Orthorhombic YRhNi from first principles

This crystal was built from CaRhNi (Imma; itself a constructed crystal) by replacing Ca by Y.

Method
Our DFT code relaxed the cell in r2SCAN, with our DFT code's soft PAW datasets, plane waves to 500 eV, Gaussian smearing of 0.1 eV. A copy was also relaxed with PBEsol (our DFT code).

Computing times, on virtual CPUs of a shared AMD EPYC server
Method | k-points | One run
r2SCAN (our DFT code) | 10×10×10 | 2.1 min on 1 CPU
PBEsol (our DFT code) | 10×10×10 | 56 s on 1 CPU
MS0 (VASP) | 10×10×10 | not given
r2SCAN+rVV10 (our DFT code) | 10×10×10 | 77 s on 1 CPU
HSE06 (our DFT code) | 8×8×8 | 2.6 min on 8 CPUs
HISS (our DFT code) | 8×8×8 | 83 s on 8 CPUs
One run is the wall time to compute the 6-atom cell from scratch, at fixed geometry with those k-points, plus any analysis of its bands, orbitals and charges, which differs between methods.

The properties listed below are for a state with no moment on Ni. The plasma energy is the unscreened one, from the bands' slopes on the Fermi surface, which was sampled on a fine grid of its own, and not on the k-mesh. It is not the plasmon's energy, which is shifted by transitions between bands. Among metals that have been measured, Drude fits to optical data mostly come within 10% of such values for simple and noble metals. They are up to about 40% lower for transition metals and their compounds, and lower still for strongly correlated ones. The mean over directions is a root mean square. The resistivity is only the part that phonons cause in a perfect, ordered crystal, by the Boltzmann equation with harmonic phonons and no thermal expansion. In tests, half of 74 compounds measured 1.1 to 2 times r2SCAN's value, or 1.2 to 2.1 times PBEsol's, in part from their defects. A quarter measured more, carbides often several times as much, and a few about a third less than was computed. The mean over directions is the inverse of the mean conductivity, and is near a polycrystal's value.

Structure
data_YRhNi
_symmetry_space_group_name_H-M 'Imma'
_symmetry_Int_Tables_number 74
_cell_length_a 5.001
_cell_length_b 5.377
_cell_length_c 7.275
_cell_angle_alpha 90
_cell_angle_beta 90
_cell_angle_gamma 90
loop_
_atom_site_label
_atom_site_fract_x
_atom_site_fract_y
_atom_site_fract_z
Y1 0 0.25 0.38
Ni1 0.25 0.25 0.75
Rh1 0 0 0

Properties
Property | Method and value
Formation energy (eV/atom) | r2SCAN gives −0.611, PBEsol gives −0.606
Volume per atom (Å³) | r2SCAN gives 16.30, PBEsol gives 15.95
Resistivity from phonons at 300 K (mean over directions), in μΩ cm | r2SCAN gives 28.9, PBEsol gives 27.3
Drude plasma energy (mean over directions), in eV | r2SCAN gives 3.84, PBEsol gives 3.79

It has no band gap in r2SCAN, and the states at the Fermi level are mainly Ni d and Rh d. It has none in HSE06 or HISS either.

Stability
At 0 K, r2SCAN finds no imaginary vibration in a supercell of 48 atoms.